Relaxed structures: Fm-3m Xe(111) on F-43m InP(111)A

4 cells of Xe(111) on 4 of InP(111)A, with [1-10] along [10-1]; the film is strained by −3.8% and −3.8% in the plane and +2.2% along its normal. The learned potential PET-MAD placed the film on the substrate, for up to three pairs of terminations. DFT then relaxed up to 6 Å on each side of the interface, with the rest of the substrate held and the rest of the film rigid, and the same atoms of each slab alone.

The interface (In28P28Xe24), relaxed in r2SCAN+rVV10:
80
Lattice="8.3241 0 0 4.162 7.2089 0 0 0 57.6" pbc="T T F"
In 2.091 1.187 7.1
P 10.403 6.005 8.178
P 4.055 2.339 8.395
P 8.444 2.329 8.386
P 6.247 6.134 8.399
In 6.249 3.601 8.911
In 10.407 3.769 9.321
In 8.472 7.127 9.326
In 12.339 7.119 9.322
P 6.243 3.603 11.606
P 4.159 7.205 11.85
P 2.084 3.61 11.851
P 8.328 7.207 11.852
In 2.081 1.202 12.619
In 6.243 1.202 12.619
In 4.162 4.806 12.619
In 8.324 4.806 12.619
P 2.081 1.202 15.168
P 6.243 1.202 15.168
P 4.162 4.806 15.168
P 8.324 4.806 15.168
In 4.162 2.403 16.017
In 8.324 2.403 16.017
In 6.243 6.007 16.017
In 10.405 6.007 16.017
P 4.162 2.403 18.566
P 8.324 2.403 18.566
P 6.243 6.007 18.566
P 10.405 6.007 18.566
In 0 0 19.416
In 4.162 0 19.416
In 2.081 3.604 19.416
In 6.243 3.604 19.416
P 0 0 21.965
P 4.162 0 21.965
P 2.081 3.604 21.965
P 6.243 3.604 21.965
In 2.081 1.202 22.814
In 6.243 1.202 22.814
In 4.162 4.806 22.814
In 8.324 4.806 22.814
P 2.082 1.194 25.358
P 6.26 1.197 25.357
P 4.173 4.813 25.356
P 8.338 4.805 25.377
In 4.169 2.4 26.174
In 8.332 2.384 26.258
In 6.238 6.011 26.257
In 10.433 6.016 26.264
P 8.328 2.108 28.837
P 4.171 2.398 28.776
P 6.001 6.141 28.837
P 10.693 6.164 28.847
In 6.405 3.686 28.941
In 10.259 3.698 28.95
In 8.341 7.022 28.951
Xe 2.09 1.186 32.39
Xe 6.255 1.193 32.394
Xe 4.171 4.795 32.406
Xe 8.333 4.798 32.49
Xe 2.104 3.587 36.036
Xe 6.26 3.589 36.036
Xe 4.178 7.197 36.021
Xe 8.342 7.199 36.053
Xe 4.19 2.392 39.63
Xe 8.352 2.392 39.63
Xe 6.271 5.997 39.63
Xe 10.433 5.997 39.63
Xe 2.109 1.191 43.24
Xe 6.271 1.191 43.24
Xe 4.19 4.795 43.24
Xe 8.352 4.795 43.24
Xe 2.11 3.588 46.847
Xe 6.272 3.588 46.847
Xe 4.191 7.193 46.847
Xe 8.353 7.193 46.847
Xe 4.191 2.391 50.455
Xe 8.353 2.391 50.455
Xe 6.272 5.995 50.455
Xe 10.434 5.995 50.455

The strained slab of Fm-3m Xe(111) alone (Xe24), relaxed in r2SCAN+rVV10:
24
Lattice="8.3241 0 0 4.162 7.2089 0 0 0 32" pbc="T T F"
Xe 4.177 4.792 6.947
Xe 8.335 4.792 6.943
Xe 2.099 1.191 6.951
Xe 6.26 1.184 6.952
Xe 2.102 3.597 10.585
Xe 6.264 3.594 10.588
Xe 4.184 7.201 10.588
Xe 8.345 7.199 10.59
Xe 4.196 2.393 14.232
Xe 8.358 2.393 14.232
Xe 6.277 5.997 14.232
Xe 10.439 5.997 14.232
Xe 2.115 1.191 17.842
Xe 6.277 1.191 17.842
Xe 4.196 4.796 17.842
Xe 8.358 4.796 17.842
Xe 2.116 3.589 21.449
Xe 6.278 3.589 21.449
Xe 4.197 7.193 21.449
Xe 8.359 7.193 21.449
Xe 4.197 2.391 25.057
Xe 8.359 2.391 25.057
Xe 6.278 5.996 25.057
Xe 10.44 5.996 25.057

The interface (In28P28Xe24), relaxed in r2SCAN+rVV10:
80
Lattice="8.3241 0 0 4.162 7.2089 0 0 0 57.6" pbc="T T F"
P 4.209 2.432 6.514
P 8.28 2.431 6.511
P 6.242 5.951 6.51
In 0.385 0.223 7.612
In 3.786 0.215 7.604
In 2.081 3.165 7.61
In 6.245 3.604 7.586
P 6.245 3.603 10.148
P 10.407 3.626 10.121
P 8.344 7.197 10.12
P 12.468 7.197 10.121
In 2.082 1.201 10.987
In 6.243 1.217 10.972
In 4.178 4.798 10.971
In 8.311 4.798 10.971
P 2.081 1.202 13.527
P 6.243 1.202 13.527
P 4.162 4.806 13.527
P 8.324 4.806 13.527
In 4.162 2.403 14.377
In 8.324 2.403 14.377
In 6.243 6.007 14.377
In 10.405 6.007 14.377
P 4.162 2.403 16.925
P 8.324 2.403 16.925
P 6.243 6.007 16.925
P 10.405 6.007 16.925
In 0 0 17.775
In 4.162 0 17.775
In 2.081 3.604 17.775
In 6.243 3.604 17.775
P 0 0 20.324
P 4.162 0 20.324
P 2.081 3.604 20.324
P 6.243 3.604 20.324
In 2.081 1.202 21.173
In 6.243 1.202 21.173
In 4.162 4.806 21.173
In 8.324 4.806 21.173
P 2.081 1.202 23.722
P 6.243 1.202 23.722
P 4.162 4.806 23.722
P 8.324 4.806 23.722
In 4.159 2.404 24.507
In 8.325 2.404 24.496
In 10.404 6.006 24.496
In 6.242 6.006 24.836
P 4.17 2.399 27.037
P 8.287 2.38 27.019
P 10.407 6.034 27.021
In 10.383 3.603 27.318
P 6.25 6.004 27.649
In 4.379 0.128 28.228
In 8.114 0.116 28.229
In 6.236 3.352 28.228
P 6.244 1.19 29.819
Xe 10.384 4.396 31.088
Xe 6.226 4.644 32.158
Xe 8.348 0.963 33.148
Xe 4.149 0.969 33.154
Xe 8.395 4.343 35.955
Xe 4.225 4.331 36.125
Xe 2.136 0.718 36.781
Xe 6.295 0.721 36.767
Xe 2.138 3.137 40.201
Xe 6.299 3.137 40.201
Xe 4.218 6.741 40.201
Xe 8.38 6.741 40.201
Xe 4.218 1.935 43.812
Xe 8.38 1.935 43.812
Xe 6.299 5.54 43.812
Xe 10.462 5.54 43.812
Xe 2.138 0.729 47.419
Xe 6.301 0.729 47.419
Xe 4.22 4.333 47.419
Xe 8.382 4.333 47.419
Xe 2.139 3.135 51.026
Xe 6.301 3.135 51.026
Xe 4.22 6.74 51.026
Xe 8.382 6.74 51.026
